Relaxed structures: Fm-3m BaO(100) on R-3m KHoS2(10-14)

9 cells of BaO(100) on 4 of KHoS2(10-14), with [01-1] along [4-40-1]; the film is strained by +4.1% and −3.3% in the plane and +0.2% along its normal. The learned potential PET-MAD placed the film on the substrate, for up to three pairs of terminations. DFT then relaxed up to 6 Å on each side of the interface, with the rest of the substrate held and the rest of the film rigid, and the same atoms of each slab alone.

The interface (63 Ba, 28 Ho, 28 K, 63 O and 56 S atoms), relaxed in r2SCAN+rVV10:
238
Lattice="7.9991 8.6145 0 -7.9991 8.6145 0 0 0 51.2" pbc="T T F"
K -3.994 6.004 6.784
K 0.006 6.004 6.784
K 4.005 6.004 6.784
S -5.997 8.479 6.779
S -1.997 8.479 6.779
S 2.002 8.479 6.779
S 6.002 8.479 6.779
K 0.006 14.619 6.784
S -1.998 3.525 7.133
S 2.002 3.525 7.133
S -1.998 12.139 7.133
S 2.001 12.139 7.133
Ho 0 1.606 7.167
Ho -3.999 10.221 7.167
Ho 0 10.221 7.167
Ho 4 10.221 7.167
S 0.001 1.724 9.814
S -3.999 10.339 9.814
S 0.001 10.339 9.814
S 4 10.339 9.814
Ho -2 3.644 9.884
Ho 1.999 3.644 9.884
K -5.997 7.886 9.886
K -1.998 7.886 9.886
K 2.002 7.886 9.886
K 6.001 7.886 9.886
Ho -2 12.259 9.884
Ho 1.999 12.259 9.884
S -4 5.494 10.062
S 0 5.494 10.062
S 3.999 5.494 10.062
S 0 14.109 10.062
S -2 3.63 12.663
S 2 3.63 12.663
S -2 12.245 12.663
S 2 12.245 12.663
K 0 1.187 12.847
Ho -4 5.494 12.847
Ho 0 5.494 12.847
Ho 4 5.494 12.847
K -4 9.801 12.847
K 0 9.801 12.847
K 4 9.801 12.847
Ho 0 14.109 12.847
S -5.999 7.358 13.031
S -2 7.358 13.031
S 2 7.358 13.031
S 5.999 7.358 13.031
S -4 5.487 15.587
S 0 5.487 15.587
S 4 5.487 15.587
S 0 14.101 15.587
K -2 3.044 15.771
K 2 3.044 15.771
Ho -5.999 7.351 15.771
Ho -2 7.351 15.771
Ho 2 7.351 15.771
Ho 5.999 7.351 15.771
K -2 11.658 15.771
K 2 11.658 15.771
S 0 0.601 15.955
S -4 9.215 15.955
S 0 9.215 15.955
S 4 9.215 15.955
S -5.999 7.344 18.511
S -2 7.344 18.511
S 2 7.344 18.511
S 5.999 7.344 18.511
Ho 0 0.593 18.695
K -4 4.901 18.695
K 0 4.901 18.695
K 4 4.901 18.695
Ho -4 9.208 18.695
Ho 0 9.208 18.695
Ho 4 9.208 18.695
K 0 13.515 18.695
S -2 2.458 18.879
S 2 2.458 18.879
S -2 11.072 18.879
S 2 11.072 18.879
S -0.001 0.596 21.451
S -3.997 9.21 21.452
S 0.01 9.217 21.46
S 3.99 9.217 21.46
Ho 2.001 2.385 21.564
Ho -2.075 2.463 21.627
S 0.014 4.33 21.634
S 3.986 4.331 21.639
K -2.047 6.776 21.626
K 2 6.829 21.562
K 6.048 6.775 21.627
Ho -1.924 11.079 21.63
Ho 2 11.165 21.749
K -5.998 6.707 21.786
S -3.979 4.326 21.863
S -0.018 12.941 21.863
Ho 0.019 4.439 24.173
Ho 3.98 4.44 24.179
S -1.881 2.508 24.412
S 2 2.555 24.368
S -2.116 11.125 24.415
K 0.023 0.091 24.533
K -4.017 8.702 24.535
K 0.015 8.655 24.499
K 3.988 8.658 24.5
S 2 11.123 24.534
S 1.998 6.191 24.702
S -1.876 6.223 24.775
S -2.118 14.836 24.775
Ho -3.878 4.385 24.913
Ho -0.114 13 24.916
S 2.002 14.783 25.053
O -3.574 4.196 26.995
O -0.41 12.811 27
Ba -0.765 10.144 27.723
Ba 4.826 10.156 27.722
Ba -0.549 4.791 27.755
Ba -3.477 7.336 27.784
Ba 2.037 7.476 27.801
Ba -5.963 10.347 27.772
Ba -3.362 13.404 27.759
Ba -0.459 15.962 27.781
Ba 2.016 12.759 27.875
O -0.613 1.275 27.985
O -3.32 9.877 27.99
O 2.04 4.521 28.05
O -0.606 7.377 28.055
O 4.676 7.382 28.058
O 2.033 10.106 28.099
O -5.967 7.768 28.188
O -0.697 4.526 30.35
O -3.233 13.139 30.362
Ba -0.584 1.678 30.514
Ba -3.347 10.286 30.517
O -0.672 10.358 30.498
O 4.739 10.361 30.501
O 2.033 13.088 30.545
O -0.621 15.778 30.548
Ba 2.038 4.573 30.595
O -3.311 7.164 30.553
Ba -5.967 7.42 30.632
Ba -0.676 7.442 30.58
O 2.034 7.365 30.631
Ba 4.745 7.448 30.581
Ba 2.033 10.154 30.606
Ba -3.317 4.483 30.667
O -5.966 10.392 30.668
Ba -0.618 13.097 30.672
O -0.633 1.633 33.359
O -3.299 4.505 33.359
Ba -0.633 4.505 33.359
O 2.033 4.505 33.359
O -5.966 7.377 33.359
Ba -3.299 7.377 33.359
O -0.633 7.377 33.359
Ba 2.033 7.377 33.359
O 4.7 7.377 33.359
Ba -5.966 10.248 33.359
O -3.299 10.248 33.359
Ba -0.633 10.248 33.359
O 2.034 10.248 33.359
Ba 4.7 10.248 33.359
Ba -3.299 13.12 33.359
O -0.633 13.12 33.359
Ba 2.034 13.12 33.359
Ba -0.633 15.991 33.359
Ba -0.633 1.633 36.122
Ba -3.299 4.505 36.122
O -0.633 4.505 36.122
Ba 2.033 4.505 36.122
Ba -5.966 7.377 36.122
O -3.299 7.377 36.122
Ba -0.633 7.377 36.122
O 2.033 7.377 36.122
Ba 4.7 7.377 36.122
O -5.966 10.248 36.122
Ba -3.299 10.248 36.122
O -0.633 10.248 36.122
Ba 2.034 10.248 36.122
O 4.7 10.248 36.122
O -3.299 13.12 36.122
Ba -0.633 13.12 36.122
O 2.034 13.12 36.122
O -0.633 15.991 36.122
O -0.633 1.633 38.885
O -3.299 4.505 38.885
Ba -0.633 4.505 38.885
O 2.033 4.505 38.885
O -5.966 7.377 38.885
Ba -3.299 7.377 38.885
O -0.633 7.377 38.885
Ba 2.033 7.377 38.885
O 4.7 7.377 38.885
Ba -5.966 10.248 38.885
O -3.299 10.248 38.885
Ba -0.633 10.248 38.885
O 2.034 10.248 38.885
Ba 4.7 10.248 38.885
Ba -3.299 13.12 38.885
O -0.633 13.12 38.885
Ba 2.034 13.12 38.885
Ba -0.633 15.991 38.885
Ba -0.633 1.639 41.661
Ba -3.3 4.511 41.661
O -0.637 4.497 41.726
Ba 2.033 4.511 41.661
Ba -5.966 7.383 41.661
O -3.303 7.369 41.726
Ba -0.633 7.383 41.661
O 2.029 7.369 41.726
Ba 4.699 7.383 41.661
O -5.97 10.24 41.726
O -0.637 10.24 41.726
O 4.696 10.24 41.726
Ba -3.3 10.254 41.661
Ba 2.033 10.254 41.661
O -3.303 13.112 41.726
Ba -0.633 13.126 41.661
O 2.029 13.112 41.726
O -0.637 15.983 41.726
O -0.635 1.611 44.25
O -3.302 4.483 44.25
O 2.031 4.483 44.25
O -5.968 7.354 44.25
O -0.635 7.354 44.25
O 4.698 7.354 44.25
O -3.301 10.226 44.25
O 2.031 10.226 44.25
O -0.635 13.098 44.25
Ba -0.633 4.503 44.392
Ba -3.3 7.375 44.392
Ba 2.033 7.375 44.392
Ba -5.966 10.246 44.392
Ba -0.633 10.246 44.392
Ba 4.699 10.246 44.392
Ba -3.3 13.118 44.392
Ba 2.033 13.118 44.392
Ba -0.633 15.989 44.392

The strained slab of Fm-3m BaO(100) alone (63 Ba and 63 O atoms), relaxed in r2SCAN+rVV10:
126
Lattice="7.9991 8.6145 0 -7.9991 8.6145 0 0 0 30.24" pbc="T T F"
Ba -0.631 4.561 6.868
Ba -3.297 7.431 6.868
Ba 2.034 7.437 6.868
Ba -5.965 10.3 6.868
Ba -0.633 10.307 6.869
Ba 4.7 10.308 6.868
Ba -3.301 13.176 6.869
Ba 2.033 13.178 6.868
Ba -0.635 16.047 6.868
O -0.633 1.433 7.005
O -3.298 4.308 7.005
O 2.035 4.3 7.006
O -5.965 7.179 7.005
O -0.63 7.174 7.006
O 4.699 7.176 7.005
O -3.297 10.045 7.006
O 2.034 10.051 7.005
O -0.632 12.921 7.005
O -0.632 4.479 9.516
O -3.298 7.35 9.516
O 2.034 7.354 9.516
O -5.965 10.222 9.516
O -0.632 10.225 9.515
O 4.7 10.225 9.515
O -3.299 13.095 9.516
O 2.034 13.097 9.515
O -0.633 15.967 9.515
Ba -0.632 1.679 9.591
Ba -3.298 4.551 9.591
Ba 2.034 4.552 9.59
Ba -5.965 7.422 9.591
Ba -0.632 7.424 9.591
Ba 4.7 7.424 9.591
Ba -3.3 10.294 9.591
Ba 2.034 10.296 9.591
Ba -0.633 13.166 9.591
O -0.632 1.638 12.365
O -3.298 4.51 12.365
Ba -0.632 4.51 12.365
O 2.035 4.51 12.365
O -5.964 7.381 12.365
Ba -3.298 7.381 12.365
O -0.632 7.381 12.365
Ba 2.035 7.381 12.365
O 4.701 7.381 12.365
Ba -5.964 10.252 12.365
O -3.298 10.252 12.365
Ba -0.632 10.252 12.365
O 2.035 10.252 12.365
Ba 4.701 10.252 12.365
Ba -3.298 13.124 12.365
O -0.632 13.124 12.365
Ba 2.035 13.124 12.365
Ba -0.632 15.995 12.365
Ba -0.632 1.638 15.127
Ba -3.298 4.51 15.127
O -0.632 4.51 15.127
Ba 2.035 4.51 15.127
Ba -5.964 7.381 15.127
O -3.298 7.381 15.127
Ba -0.632 7.381 15.127
O 2.035 7.381 15.127
Ba 4.701 7.381 15.127
O -5.964 10.252 15.127
Ba -3.298 10.252 15.127
O -0.632 10.252 15.127
Ba 2.035 10.252 15.127
O 4.701 10.252 15.127
O -3.298 13.124 15.127
Ba -0.632 13.124 15.127
O 2.035 13.124 15.127
O -0.632 15.995 15.127
O -0.632 1.638 17.89
O -3.298 4.51 17.89
Ba -0.632 4.51 17.89
O 2.035 4.51 17.89
O -5.964 7.381 17.89
Ba -3.298 7.381 17.89
O -0.632 7.381 17.89
Ba 2.035 7.381 17.89
O 4.701 7.381 17.89
Ba -5.964 10.252 17.89
O -3.298 10.252 17.89
Ba -0.632 10.252 17.89
O 2.035 10.252 17.89
Ba 4.701 10.252 17.89
Ba -3.298 13.124 17.89
O -0.632 13.124 17.89
Ba 2.035 13.124 17.89
Ba -0.632 15.995 17.89
Ba -0.632 1.644 20.667
Ba -3.299 4.516 20.667
O -0.636 4.502 20.731
Ba 2.034 4.516 20.667
Ba -5.965 7.387 20.667
O -3.302 7.373 20.731
Ba -0.632 7.387 20.667
O 2.031 7.373 20.731
Ba 4.701 7.387 20.667
O -5.968 10.245 20.731
O -0.636 10.245 20.731
O 4.697 10.245 20.731
Ba -3.298 10.258 20.667
Ba 2.034 10.258 20.667
O -3.302 13.116 20.731
Ba -0.632 13.13 20.667
O 2.031 13.116 20.731
O -0.636 15.988 20.731
O -0.634 1.616 23.255
O -3.3 4.487 23.255
O 2.032 4.487 23.255
O -5.967 7.359 23.255
O -0.634 7.359 23.255
O 4.699 7.359 23.255
O -3.3 10.23 23.255
O 2.032 10.23 23.255
O -0.634 13.102 23.255
Ba -0.632 4.508 23.397
Ba -3.299 7.38 23.397
Ba 2.034 7.38 23.397
Ba -5.965 10.251 23.397
Ba -0.632 10.251 23.397
Ba 4.701 10.251 23.397
Ba -3.299 13.123 23.397
Ba 2.034 13.123 23.397
Ba -0.632 15.994 23.397
